Relaxed structures from a DFT study of the CsCl-type RuAl(110) / Si-terminated fluorite NiSi2(111) junction

They can include metastable forms and reference structures, such as a clean host or a free molecule. Learned potentials proposed many of the starting structures, and made any amorphous part.

The stack (Al40Ni32Ru40Si64), relaxed in r2SCAN under constraints:
176
Lattice="9.985 0 0 -1.6192 10.0744 0 0 0 36" pbc="T T F"
Ru 3.643 0.63 6.5
Al 8.636 0.63 6.5
Ru 0.945 1.889 6.5
Al 5.937 1.889 6.5
Al 3.238 3.148 6.5
Ru 8.231 3.148 6.5
Al 0.54 4.408 6.5
Ru 5.532 4.408 6.5
Ru 2.834 5.667 6.5
Al 7.826 5.667 6.5
Ru 0.135 6.926 6.5
Al 5.127 6.926 6.5
Al 2.429 8.185 6.5
Ru 7.421 8.185 6.5
Al -0.27 9.445 6.5
Ru 4.723 9.445 6.5
Ru 0 0 8.61
Al 4.993 0 8.61
Al 2.294 1.259 8.61
Ru 7.286 1.259 8.61
Al -0.405 2.519 8.61
Ru 4.588 2.519 8.61
Ru 1.889 3.778 8.61
Al 6.882 3.778 8.61
Ru -0.81 5.037 8.61
Al 4.183 5.037 8.61
Al 1.484 6.297 8.61
Ru 6.477 6.297 8.61
Al -1.214 7.556 8.61
Ru 3.778 7.556 8.61
Ru 1.079 8.815 8.61
Al 6.072 8.815 8.61
Ru 3.652 0.635 10.743
Al 8.622 0.626 10.703
Ru 0.957 1.883 10.705
Al 5.931 1.894 10.721
Al 3.265 3.142 10.707
Ru 8.215 3.146 10.696
Al 0.522 4.407 10.685
Ru 5.538 4.413 10.747
Ru 2.824 5.661 10.702
Al 7.844 5.656 10.668
Ru 0.135 6.927 10.725
Al 5.131 6.925 10.673
Al 2.414 8.19 10.686
Ru 7.429 8.177 10.726
Al -0.269 9.444 10.695
Ru 4.71 9.448 10.723
Al 9.551 2.518 12.724
Ru 7.253 1.253 12.842
Ru 1.886 3.797 12.759
Al 6.895 3.755 12.85
Al 4.175 5.025 12.824
Ru 9.167 5.07 12.799
Ru 6.533 6.281 12.776
Ru 3.784 7.524 12.755
Ru 1.072 8.816 12.817
Al 6.06 8.822 12.826
Ru 8.35 10.059 12.792
Al 4.964 0.002 12.904
Al 2.299 1.257 12.866
Ru 4.599 2.526 12.904
Al 1.493 6.297 12.862
Al -1.186 7.567 12.901
Al 0.498 4.415 14.748
Al 5.204 6.902 14.655
Al 2.481 8.14 14.728
Al 8.625 0.568 14.844
Al 3.101 3.164 14.783
Al -0.309 9.476 14.823
Al 5.954 1.781 14.935
Ru 0.797 1.926 14.876
Ru 8.259 3.139 14.94
Al 7.868 5.662 14.865
Ru 4.708 9.361 15.032
Ru 2.985 5.633 15.116
Ru 7.418 8.158 15.069
Ru 3.535 0.659 15.208
Ru 0.269 6.947 15.197
Ru 5.486 4.192 15.931
Si 4.218 2.331 16.889
Si 1.314 5.367 16.875
Si 8.578 7.555 16.914
Si 7.081 0.086 17.046
Si 0.669 1.261 17.025
Si 7.71 3.916 17
Si 4.593 6.406 16.952
Si 1.888 8.998 17.003
Ni -0.058 3.46 17.559
Ni 6.902 6.017 17.619
Ni 3.403 4.633 17.709
Ni 7.626 9.645 17.728
Ni 6.354 2.224 17.816
Ni 4.032 8.492 17.795
Ni 2.778 0.882 17.891
Ni 0.569 7.242 17.907
Si 8.525 1.721 18.404
Si -0.881 5.499 18.434
Si 2.035 2.978 18.452
Si 5.561 4.279 18.469
Si 2.696 6.765 18.538
Si 6.187 8.026 18.473
Si 4.96 0.487 18.56
Si -0.237 9.27 18.554
Si -0.094 3.393 19.931
Si 3.421 4.651 19.995
Si 6.946 5.926 19.956
Si 7.616 9.66 20.024
Si 2.799 0.885 20.114
Si 6.338 2.163 20.071
Si 0.53 7.187 20.127
Si 4.084 8.44 20.072
Ni 8.509 1.692 20.785
Ni 2.029 2.972 20.833
Ni 5.569 4.244 20.833
Ni 9.098 5.45 20.792
Ni 6.227 7.98 20.847
Ni 4.965 0.452 20.88
Ni 2.696 6.73 20.86
Ni -0.228 9.27 20.883
Si 7.12 0 21.611
Si 0.646 1.273 21.618
Si 4.192 2.538 21.611
Si 7.73 3.766 21.599
Si 1.276 5.036 21.605
Si 4.839 6.297 21.627
Si 8.37 7.542 21.61
Si 1.941 8.822 21.619
Si 4.949 0.412 23.168
Si 8.49 1.671 23.168
Si 2.047 2.931 23.168
Si 5.589 4.19 23.168
Si -0.854 5.449 23.168
Si 2.688 6.708 23.168
Si 6.23 7.968 23.168
Si -0.213 9.227 23.168
Ni 0.658 1.231 23.944
Ni 4.2 2.49 23.944
Ni 7.742 3.75 23.944
Ni 1.299 5.009 23.944
Ni 4.841 6.268 23.944
Ni 8.383 7.528 23.944
Ni 1.94 8.787 23.944
Ni 5.482 10.046 23.944
Si 2.811 0.791 24.72
Si 6.353 2.05 24.72
Si -0.09 3.31 24.72
Si 3.452 4.569 24.72
Si 6.994 5.828 24.72
Si 0.551 7.088 24.72
Si 4.093 8.347 24.72
Si 7.635 9.606 24.72
Si 0.665 1.204 26.275
Si 4.207 2.463 26.275
Si 7.749 3.723 26.275
Si 1.306 4.982 26.275
Si 4.848 6.241 26.275
Si 8.39 7.501 26.275
Si 1.946 8.76 26.275
Si 5.488 10.019 26.275
Ni 2.817 0.764 27.052
Ni 6.359 2.023 27.052
Ni -0.084 3.283 27.052
Ni 3.458 4.542 27.052
Ni 7 5.801 27.052
Ni 0.557 7.061 27.052
Ni 4.099 8.32 27.052
Ni 7.641 9.579 27.052
Si 4.97 0.324 27.828
Si 8.512 1.583 27.828
Si 2.069 2.842 27.828
Si 5.611 4.102 27.828
Si -0.832 5.361 27.828
Si 2.71 6.62 27.828
Si 6.252 7.88 27.828
Si -0.191 9.139 27.828

The stack (Al40Ni34Ru40Si68), relaxed in r2SCAN under constraints:
182
Lattice="9.985 0 0 -1.6192 10.0744 0 0 0 36" pbc="T T F"
Ru 3.643 0.63 6.5
Al 8.636 0.63 6.5
Ru 0.945 1.889 6.5
Al 5.937 1.889 6.5
Al 3.238 3.148 6.5
Ru 8.231 3.148 6.5
Al 0.54 4.408 6.5
Ru 5.532 4.408 6.5
Ru 2.834 5.667 6.5
Al 7.826 5.667 6.5
Ru 0.135 6.926 6.5
Al 5.127 6.926 6.5
Al 2.429 8.185 6.5
Ru 7.421 8.185 6.5
Al -0.27 9.445 6.5
Ru 4.723 9.445 6.5
Ru 0 0 8.61
Al 4.993 0 8.61
Al 2.294 1.259 8.61
Ru 7.286 1.259 8.61
Al -0.405 2.519 8.61
Ru 4.588 2.519 8.61
Ru 1.889 3.778 8.61
Al 6.882 3.778 8.61
Ru -0.81 5.037 8.61
Al 4.183 5.037 8.61
Al 1.484 6.297 8.61
Ru 6.477 6.297 8.61
Al -1.214 7.556 8.61
Ru 3.778 7.556 8.61
Ru 1.079 8.815 8.61
Al 6.072 8.815 8.61
Ru 3.635 0.633 10.727
Al 8.646 0.626 10.696
Ru 0.948 1.904 10.715
Al 5.925 1.887 10.707
Al 3.26 3.146 10.7
Ru 8.228 3.142 10.726
Al 0.527 4.419 10.677
Ru 5.534 4.401 10.725
Ru 2.837 5.672 10.713
Al 7.834 5.662 10.678
Ru 0.144 6.937 10.719
Al 5.122 6.92 10.703
Al 2.431 8.193 10.711
Ru 7.416 8.177 10.705
Ru 4.726 9.441 10.711
Al -0.281 9.453 10.692
Ru 0.001 0.003 12.833
Al 4.983 0.001 12.82
Ru 7.281 1.208 12.818
Al 2.279 1.301 12.84
Al 9.564 2.52 12.824
Ru 1.881 3.829 12.774
Al 4.186 5.038 12.836
Ru 9.169 5.05 12.811
Ru 6.505 6.236 12.803
Al 1.488 6.357 12.823
Al -1.189 7.561 12.791
Ru 3.791 7.56 12.838
Al 6.099 8.773 12.809
Ru 1.046 8.868 12.84
Ru 4.583 2.509 12.873
Al 6.885 3.723 12.852
Al 3.129 3.244 14.738
Al 0.569 4.536 14.691
Al 5.256 6.815 14.739
Al 2.327 8.254 14.724
Al 8.634 0.582 14.812
Al 6.022 1.796 14.813
Al 7.822 5.522 14.813
Al -0.319 9.518 14.874
Ru 7.496 8.03 15.013
Ru 0.892 1.944 15.116
Ru 8.217 3.106 15.148
Ru 2.897 5.834 15.215
Ru 4.698 9.32 15.154
Ru 3.685 0.712 15.31
Ru 5.458 4.232 15.311
Ru 0.15 7.06 15.495
Si 3.768 7.603 16.689
Si 6.297 8.852 16.746
Si -0.001 3.463 16.785
Si 4.482 2.644 16.882
Si 2.278 1.823 16.982
Si 1.245 5.438 16.986
Si 5.219 0.107 17.086
Ni 7.557 1.097 17.113
Si 4.23 5.205 17.084
Si 7.898 6.767 17.09
Si 1.223 8.906 17.075
Si -0.101 0.924 17.192
Si 6.968 3.461 17.172
Ni -1.095 8.783 17.223
Ni 6.248 5.464 18.267
Ni 2.717 4.027 18.364
Ni -0.195 6.682 18.392
Ni 1.783 0.372 18.613
Ni 5.587 1.774 18.602
Ni 8.914 2.765 18.552
Ni 3.002 8.233 18.592
Ni 6.911 9.323 18.729
Si 5.321 7.587 18.935
Si 8.359 4.964 19.086
Si 1.126 2.492 19.22
Si 4.843 3.815 19.249
Si 1.941 6.272 19.23
Si 3.984 0.179 19.333
Si -1.023 8.682 19.449
Si 7.597 1.156 19.451
Si 6.152 5.51 20.601
Si 2.602 4.141 20.662
Si -0.26 6.637 20.686
Si 5.508 1.676 20.846
Si 8.978 2.89 20.802
Si 3.216 8.015 20.789
Si 1.906 0.378 20.853
Si 6.804 9.197 20.912
Ni 8.269 5.007 21.533
Ni 1.175 2.489 21.604
Ni 4.757 3.783 21.59
Ni 1.861 6.21 21.583
Ni 5.37 7.52 21.578
Ni 4.08 0.017 21.669
Ni 7.638 1.206 21.727
Ni -1.023 8.702 21.711
Si 9.808 0.761 22.392
Si 3.335 2.095 22.371
Si 6.896 3.326 22.369
Si 0.433 4.558 22.356
Si 4.011 5.829 22.362
Si 7.512 7.041 22.368
Si 1.131 8.307 22.382
Si 4.612 9.58 22.38
Si 7.644 1.193 23.938
Si 1.201 2.453 23.938
Si 4.743 3.712 23.938
Si 8.285 4.971 23.938
Si 1.842 6.231 23.938
Si 5.384 7.49 23.938
Si -1.06 8.749 23.938
Si 2.482 10.008 23.938
Ni 9.796 0.753 24.715
Ni 3.353 2.013 24.715
Ni 6.895 3.272 24.715
Ni 0.452 4.531 24.715
Ni 3.994 5.79 24.715
Ni 7.536 7.05 24.715
Ni 1.093 8.309 24.715
Ni 4.635 9.568 24.715
Si 1.964 0.313 25.491
Si 5.506 1.572 25.491
Si 9.048 2.832 25.491
Si 2.605 4.091 25.491
Si 6.147 5.35 25.491
Si -0.296 6.61 25.491
Si 3.246 7.869 25.491
Si 6.788 9.128 25.491
Si 9.803 0.726 27.046
Si 3.36 1.986 27.046
Si 6.902 3.245 27.046
Si 0.459 4.504 27.046
Si 4.001 5.763 27.046
Si 7.543 7.023 27.046
Si 1.1 8.282 27.046
Si 4.642 9.541 27.046
Ni 1.97 0.286 27.822
Ni 5.512 1.545 27.822
Ni 9.054 2.805 27.822
Ni 2.611 4.064 27.822
Ni 6.153 5.323 27.822
Ni -0.29 6.583 27.822
Ni 3.252 7.842 27.822
Ni 6.794 9.101 27.822
Si 7.665 1.105 28.599
Si 1.222 2.365 28.599
Si 4.764 3.624 28.599
Si 8.306 4.883 28.599
Si 1.863 6.143 28.599
Si 5.405 7.402 28.599
Si -1.038 8.661 28.599
Si 2.504 9.92 28.599

The stack (Al40Ni33Ru40Si66), relaxed in r2SCAN under constraints:
179
Lattice="9.985 0 0 -1.6192 10.0744 0 0 0 36" pbc="T T F"
Ru 3.643 0.63 6.5
Al 8.636 0.63 6.5
Ru 0.945 1.889 6.5
Al 5.937 1.889 6.5
Al 3.238 3.148 6.5
Ru 8.231 3.148 6.5
Al 0.54 4.408 6.5
Ru 5.532 4.408 6.5
Ru 2.834 5.667 6.5
Al 7.826 5.667 6.5
Ru 0.135 6.926 6.5
Al 5.127 6.926 6.5
Al 2.429 8.185 6.5
Ru 7.421 8.185 6.5
Al -0.27 9.445 6.5
Ru 4.723 9.445 6.5
Ru 0 0 8.61
Al 4.993 0 8.61
Al 2.294 1.259 8.61
Ru 7.286 1.259 8.61
Al -0.405 2.519 8.61
Ru 4.588 2.519 8.61
Ru 1.889 3.778 8.61
Al 6.882 3.778 8.61
Ru -0.81 5.037 8.61
Al 4.183 5.037 8.61
Al 1.484 6.297 8.61
Ru 6.477 6.297 8.61
Al -1.214 7.556 8.61
Ru 3.778 7.556 8.61
Ru 1.079 8.815 8.61
Al 6.072 8.815 8.61
Ru 3.642 0.632 10.71
Al 8.647 0.621 10.681
Ru 0.952 1.888 10.707
Al 5.929 1.896 10.688
Ru 8.227 3.15 10.697
Al 3.229 3.158 10.699
Al 0.558 4.405 10.71
Ru 5.528 4.42 10.725
Ru 2.844 5.673 10.733
Al 7.825 5.666 10.719
Ru 0.135 6.921 10.717
Al 5.134 6.926 10.706
Al 2.431 8.185 10.697
Ru 7.411 8.173 10.726
Al -0.288 9.443 10.68
Ru 4.723 9.44 10.716
Al 4.988 0.03 12.806
Ru 7.296 1.245 12.75
Al 2.29 1.265 12.803
Al -0.375 2.508 12.765
Ru 4.586 2.571 12.806
Al 6.887 3.793 12.818
Ru -0.782 5.027 12.817
Ru 3.791 7.562 12.824
Ru 1.04 8.811 12.775
Ru 8.349 10.036 12.805
Ru 1.92 3.789 12.867
Al 4.19 5.063 12.922
Al 1.506 6.282 12.856
Ru 6.456 6.293 12.865
Al 8.74 7.532 12.854
Al 6.052 8.807 12.881
Al 5.977 1.935 14.695
Al 2.421 8.235 14.653
Al 8.607 0.584 14.789
Al 7.845 5.673 14.791
Al -0.282 9.376 14.811
Ru 8.308 3.103 14.915
Al 3.25 3.236 14.898
Al 0.563 4.374 14.879
Al 5.098 6.974 14.869
Ru 3.645 0.768 15.017
Ru 0.909 1.831 15.005
Ru 0.118 6.863 15.084
Ru 7.346 8.154 15.224
Ru 4.631 9.554 15.158
Ru 2.847 5.694 15.327
Ru 5.683 4.424 15.39
Si 2.097 0.963 16.844
Si 1.655 7.293 16.789
Si 2.585 9.443 16.803
Ni 7.073 1.756 16.87
Si 9.423 2.082 16.851
Si 7.775 4.086 16.873
Ni -1.566 9.963 16.881
Si 4.654 2.11 16.977
Si -1.071 7.535 16.974
Si 6.114 9.451 16.969
Si 1.987 4.537 17.262
Si 5.291 5.841 17.292
Ni -0.331 5.218 17.961
Ni 6.805 7.565 18.083
Ni 5.766 0.117 18.161
Ni 6.022 3.756 18.18
Ni 3.205 6.313 18.176
Ni 0.435 8.963 18.192
Ni 2.753 2.594 18.283
Si 0.515 3.111 18.716
Si 7.533 5.559 18.837
Si 4.644 8.042 18.79
Si 3.532 0.55 18.934
Si 3.982 4.329 18.983
Si 1.043 6.826 19.015
Si 8.227 9.305 18.961
Si 7.056 1.794 19.07
Si 9.074 1.373 20.346
Si -0.301 5.143 20.298
Si 5.607 0.114 20.435
Si 6.145 3.875 20.433
Si 3.264 6.419 20.436
Si 6.811 7.662 20.363
Si 0.401 8.94 20.446
Si 2.664 2.636 20.508
Ni 0.463 3.086 21.155
Ni 7.567 5.583 21.192
Ni 4.686 8.099 21.22
Ni 3.434 0.529 21.264
Ni 6.907 1.837 21.337
Ni 4.025 4.363 21.307
Ni 1.106 6.836 21.279
Ni 8.207 9.375 21.254
Si 1.247 1.006 21.991
Si 4.764 2.264 22.04
Si 8.33 3.522 22.017
Si 1.85 4.761 22.012
Si 5.431 6.043 22.019
Si -1.047 7.283 22.007
Si 2.537 8.53 22.01
Si 6.06 9.812 22.021
Si 3.382 0.578 23.572
Si 6.924 1.838 23.572
Si 0.481 3.097 23.572
Si 4.023 4.356 23.572
Si 7.565 5.615 23.572
Si 1.122 6.875 23.572
Si 4.664 8.134 23.572
Si 8.206 9.393 23.572
Ni 1.229 1.018 24.348
Ni 4.771 2.278 24.348
Ni 8.313 3.537 24.348
Ni 1.87 4.796 24.348
Ni 5.412 6.056 24.348
Ni -1.031 7.315 24.348
Ni 2.511 8.574 24.348
Ni 6.053 9.833 24.348
Si 5.52 0.199 25.125
Si 9.062 1.458 25.125
Si 2.619 2.718 25.125
Si 6.161 3.977 25.125
Si -0.282 5.236 25.125
Si 3.26 6.496 25.125
Si 6.802 7.755 25.125
Si 0.359 9.014 25.125
Si 1.223 1.045 26.68
Si 4.765 2.305 26.68
Si 8.307 3.564 26.68
Si 1.864 4.823 26.68
Si 5.406 6.083 26.68
Si -1.037 7.342 26.68
Si 2.505 8.601 26.68
Si 6.047 9.86 26.68
Ni 5.513 0.226 27.456
Ni 9.055 1.485 27.456
Ni 2.612 2.745 27.456
Ni 6.154 4.004 27.456
Ni -0.289 5.263 27.456
Ni 3.253 6.523 27.456
Ni 6.795 7.782 27.456
Ni 0.352 9.041 27.456
Si 3.361 0.666 28.232
Si 6.903 1.926 28.232
Si 0.46 3.185 28.232
Si 4.002 4.444 28.232
Si 7.544 5.703 28.232
Si 1.101 6.963 28.232
Si 4.643 8.222 28.232
Si 8.185 9.481 28.232

The stack (Al40Ni33Ru40Si66), relaxed in r2SCAN under constraints:
179
Lattice="9.985 0 0 -1.6192 10.0744 0 0 0 36" pbc="T T F"
Ru 3.643 0.63 6.5
Al 8.636 0.63 6.5
Ru 0.945 1.889 6.5
Al 5.937 1.889 6.5
Al 3.238 3.148 6.5
Ru 8.231 3.148 6.5
Al 0.54 4.408 6.5
Ru 5.532 4.408 6.5
Ru 2.834 5.667 6.5
Al 7.826 5.667 6.5
Ru 0.135 6.926 6.5
Al 5.127 6.926 6.5
Al 2.429 8.185 6.5
Ru 7.421 8.185 6.5
Al -0.27 9.445 6.5
Ru 4.723 9.445 6.5
Ru 0 0 8.61
Al 4.993 0 8.61
Al 2.294 1.259 8.61
Ru 7.286 1.259 8.61
Al -0.405 2.519 8.61
Ru 4.588 2.519 8.61
Ru 1.889 3.778 8.61
Al 6.882 3.778 8.61
Ru -0.81 5.037 8.61
Al 4.183 5.037 8.61
Al 1.484 6.297 8.61
Ru 6.477 6.297 8.61
Al -1.214 7.556 8.61
Ru 3.778 7.556 8.61
Ru 1.079 8.815 8.61
Al 6.072 8.815 8.61
Ru 3.649 0.627 10.71
Al 8.643 0.625 10.687
Ru 0.955 1.889 10.702
Al 5.932 1.893 10.694
Ru 8.227 3.148 10.695
Al 3.234 3.152 10.7
Al 0.558 4.405 10.707
Ru 5.52 4.418 10.716
Ru 2.848 5.671 10.728
Al 7.82 5.669 10.715
Ru 0.135 6.923 10.708
Al 5.135 6.926 10.704
Al 2.431 8.183 10.7
Ru 7.407 8.179 10.721
Al -0.289 9.445 10.688
Ru 4.721 9.438 10.723
Al 4.996 0.012 12.837
Ru 7.291 1.243 12.771
Al 2.302 1.26 12.794
Al -0.37 2.511 12.754
Ru 4.587 2.55 12.815
Al 6.866 3.8 12.79
Ru -0.789 5.035 12.802
Al 1.506 6.279 12.833
Ru 3.798 7.551 12.828
Al 8.734 7.55 12.823
Ru 1.047 8.816 12.78
Ru 8.342 10.055 12.816
Ru 1.926 3.788 12.859
Al 4.194 5.05 12.919
Ru 6.455 6.3 12.858
Al 6.052 8.815 12.891
Al 5.96 1.916 14.734
Al 2.422 8.185 14.66
Al 8.624 0.617 14.841
Al 7.857 5.702 14.797
Al -0.32 9.4 14.817
Ru 8.267 3.126 14.857
Al 3.278 3.189 14.898
Al 0.56 4.399 14.859
Al 5.101 6.974 14.886
Ru 3.641 0.71 15.046
Ru 0.948 1.845 14.995
Ru 0.107 6.9 15.009
Ru 7.353 8.204 15.222
Ru 4.653 9.516 15.239
Ru 5.67 4.476 15.308
Ru 2.82 5.617 15.36
Si 9.542 2.483 16.726
Si 7.57 4.009 16.825
Si 1.601 7.171 16.787
Si 2.572 9.309 16.811
Si 2.034 0.863 16.865
Ni 7.095 1.634 16.876
Si -1.079 7.617 16.884
Si 4.675 1.792 17.031
Si 6.28 9.404 17.07
Si 1.958 4.306 17.262
Si 5.239 5.695 17.293
Ni -0.278 4.688 18.085
Ni 6.848 7.348 18.061
Ni 5.892 3.535 18.162
Ni 3.165 6.157 18.175
Ni 0.439 8.812 18.187
Ni 4.155 9.981 18.17
Ni 9.038 1.043 18.372
Ni 2.797 2.404 18.35
Si 4.682 7.843 18.783
Si 7.567 5.327 18.854
Si 8.25 9.106 18.88
Si 3.534 0.339 18.976
Si 0.576 2.706 18.953
Si 3.937 4.195 19.021
Si 1 6.539 18.999
Si 6.977 1.639 19.102
Si 6.146 3.683 20.432
Si -0.276 4.875 20.38
Si 3.267 6.239 20.439
Si 6.846 7.458 20.356
Si 4.014 9.973 20.448
Si 0.417 8.722 20.452
Si 9.104 1.149 20.567
Si 2.693 2.436 20.575
Ni 7.58 5.363 21.218
Ni 4.711 7.889 21.245
Ni 3.46 0.323 21.304
Ni 0.521 2.865 21.313
Ni 4.048 4.176 21.34
Ni 1.121 6.618 21.295
Ni 8.245 9.118 21.294
Ni 6.937 1.635 21.368
Si 1.277 0.754 22.035
Si -1.027 7.053 22.043
Si 2.553 8.312 22.037
Si 6.086 9.582 22.048
Si 4.795 2.063 22.077
Si 8.35 3.313 22.063
Si 1.888 4.57 22.069
Si 5.459 5.844 22.054
Si 3.406 0.359 23.613
Si 6.948 1.618 23.613
Si 0.505 2.877 23.613
Si 4.047 4.136 23.613
Si 7.589 5.396 23.613
Si 1.146 6.655 23.613
Si 4.688 7.914 23.613
Si 8.23 9.174 23.613
Ni 1.253 0.799 24.389
Ni 4.795 2.058 24.389
Ni 8.337 3.317 24.389
Ni 1.894 4.577 24.389
Ni 5.436 5.836 24.389
Ni -1.007 7.095 24.389
Ni 2.535 8.354 24.389
Ni 6.077 9.614 24.389
Si 9.086 1.239 25.165
Si 2.643 2.498 25.165
Si 6.185 3.757 25.165
Si -0.258 5.017 25.165
Si 3.284 6.276 25.165
Si 6.826 7.535 25.165
Si 0.383 8.795 25.165
Si 3.925 10.054 25.165
Si 1.247 0.826 26.72
Si 4.789 2.085 26.72
Si 8.331 3.344 26.72
Si 1.888 4.604 26.72
Si 5.43 5.863 26.72
Si -1.013 7.122 26.72
Si 2.529 8.381 26.72
Si 6.071 9.641 26.72
Ni 5.537 0.006 27.496
Ni 9.079 1.266 27.496
Ni 2.636 2.525 27.496
Ni 6.178 3.784 27.496
Ni -0.265 5.044 27.496
Ni 3.277 6.303 27.496
Ni 6.819 7.562 27.496
Ni 0.376 8.822 27.496
Si 3.385 0.447 28.273
Si 6.927 1.706 28.273
Si 0.484 2.965 28.273
Si 4.026 4.224 28.273
Si 7.568 5.484 28.273
Si 1.124 6.743 28.273
Si 4.666 8.002 28.273
Si 8.208 9.262 28.273

The stack (Al40Ni33Ru40Si66), relaxed in r2SCAN under constraints:
179
Lattice="9.985 0 0 -1.6192 10.0744 0 0 0 36" pbc="T T F"
Ru 3.643 0.63 6.5
Al 8.636 0.63 6.5
Ru 0.945 1.889 6.5
Al 5.937 1.889 6.5
Al 3.238 3.148 6.5
Ru 8.231 3.148 6.5
Al 0.54 4.408 6.5
Ru 5.532 4.408 6.5
Ru 2.834 5.667 6.5
Al 7.826 5.667 6.5
Ru 0.135 6.926 6.5
Al 5.127 6.926 6.5
Al 2.429 8.185 6.5
Ru 7.421 8.185 6.5
Al -0.27 9.445 6.5
Ru 4.723 9.445 6.5
Ru 0 0 8.61
Al 4.993 0 8.61
Al 2.294 1.259 8.61
Ru 7.286 1.259 8.61
Al -0.405 2.519 8.61
Ru 4.588 2.519 8.61
Ru 1.889 3.778 8.61
Al 6.882 3.778 8.61
Ru -0.81 5.037 8.61
Al 4.183 5.037 8.61
Al 1.484 6.297 8.61
Ru 6.477 6.297 8.61
Al -1.214 7.556 8.61
Ru 3.778 7.556 8.61
Ru 1.079 8.815 8.61
Al 6.072 8.815 8.61
Ru 3.647 0.623 10.725
Al 8.617 0.635 10.706
Ru 0.943 1.886 10.718
Al 5.945 1.889 10.705
Al 3.249 3.14 10.692
Ru 8.233 3.145 10.727
Al 0.524 4.409 10.697
Ru 5.535 4.403 10.71
Ru 2.827 5.666 10.703
Al 7.842 5.66 10.707
Ru 0.14 6.929 10.714
Al 5.125 6.928 10.695
Al 2.44 8.182 10.69
Ru 7.417 8.184 10.705
Al -0.277 9.447 10.692
Ru 4.719 9.453 10.718
Al 2.304 1.255 12.843
Ru 4.602 2.509 12.812
Al 9.571 2.506 12.85
Ru 1.893 3.773 12.78
Al 6.891 3.776 12.835
Al 4.174 5.063 12.791
Al 1.472 6.301 12.828
Ru 6.478 6.293 12.785
Al -1.195 7.519 12.813
Ru 3.787 7.585 12.809
Ru 1.094 8.815 12.79
Al 6.051 8.823 12.831
Ru 8.338 10.067 12.794
Al 4.995 0.018 12.894
Ru 7.271 1.267 12.873
Ru -0.793 5.02 12.857
Al 3.244 3.179 14.747
Al -0.267 9.373 14.67
Al 8.599 0.592 14.846
Al 0.639 4.34 14.815
Al 7.776 5.677 14.803
Al 5.165 6.943 14.819
Al 2.418 8.304 14.785
Al 5.941 1.905 14.905
Ru 5.485 4.433 15.013
Ru 2.882 5.827 15.001
Ru 7.432 8.145 15.006
Ru 0.949 1.841 15.083
Ru 3.607 0.673 15.242
Ru 8.253 3.178 15.199
Ru 4.711 9.435 15.248
Ru 0.134 6.791 15.308
Si -1.035 8.22 16.826
Si 1.56 0.344 16.858
Ni 4.449 2.747 16.909
Si 6.748 4.041 16.876
Si 4.031 4.948 16.88
Si -0.8 5.026 16.903
Si 6.303 8.768 16.908
Si 9.372 2.013 16.996
Si 2.038 2.88 17.019
Ni 1.522 5.145 17.046
Si 5.26 0.495 17.093
Si 2.731 7.099 17.067
Ni 4.308 8.514 18.051
Ni 3.16 1.081 18.217
Ni 7.352 5.899 18.201
Ni 0.747 7.287 18.193
Ni 7.884 9.936 18.226
Ni 6.589 2.238 18.252
Ni 0.274 3.553 18.444
Si 5.123 6.413 18.657
Si 2.154 9.03 18.836
Si 7.333 0.188 18.9
Si 0.978 1.487 19.027
Si 8.07 3.883 19.022
Si 4.504 2.767 19.102
Si 8.578 7.713 19.089
Si 1.585 5.277 19.194
Si 3.71 4.822 20.332
Si 4.334 8.573 20.35
Si 7.232 6.053 20.447
Si 3.113 1.043 20.494
Si 6.629 2.279 20.51
Si 0.791 7.36 20.464
Si 7.897 9.859 20.491
Si 0.194 3.598 20.65
Ni 5.079 6.504 21.208
Ni 7.353 0.187 21.298
Ni 0.942 1.467 21.347
Ni 2.208 9.035 21.274
Ni 4.468 2.755 21.371
Ni 7.991 4.001 21.354
Ni 1.57 5.311 21.434
Ni 8.637 7.777 21.366
Si 5.213 0.64 22.078
Si 8.747 1.895 22.073
Si 2.322 3.192 22.112
Si 5.843 4.464 22.094
Si -0.612 5.707 22.107
Si 2.98 6.994 22.094
Si 6.456 8.191 22.055
Si 0.064 9.47 22.084
Si 7.355 0.245 23.648
Si 0.912 1.505 23.648
Si 4.454 2.764 23.648
Si 7.996 4.023 23.648
Si 1.552 5.283 23.648
Si 5.094 6.542 23.648
Si 8.636 7.801 23.648
Si 2.193 9.06 23.648
Ni 5.202 0.685 24.425
Ni 8.744 1.945 24.425
Ni 2.301 3.204 24.425
Ni 5.843 4.463 24.425
Ni -0.6 5.723 24.425
Ni 2.942 6.982 24.425
Ni 6.484 8.241 24.425
Ni 0.041 9.501 24.425
Si 3.049 1.126 25.201
Si 6.591 2.385 25.201
Si 0.148 3.644 25.201
Si 3.69 4.903 25.201
Si 7.232 6.163 25.201
Si 0.789 7.422 25.201
Si 4.331 8.681 25.201
Si 7.873 9.941 25.201
Si 5.195 0.712 26.756
Si 8.737 1.972 26.756
Si 2.294 3.231 26.756
Si 5.836 4.49 26.756
Si -0.607 5.75 26.756
Si 2.935 7.009 26.756
Si 6.477 8.268 26.756
Si 0.034 9.528 26.756
Ni 3.043 1.153 27.532
Ni 6.585 2.412 27.532
Ni 0.142 3.671 27.532
Ni 3.684 4.93 27.532
Ni 7.226 6.19 27.532
Ni 0.783 7.449 27.532
Ni 4.325 8.708 27.532
Ni 7.867 9.968 27.532
Si 7.333 0.333 28.308
Si 0.89 1.593 28.308
Si 4.432 2.852 28.308
Si 7.974 4.111 28.308
Si 1.531 5.371 28.308
Si 5.073 6.63 28.308
Si 8.615 7.889 28.308
Si 2.172 9.149 28.308
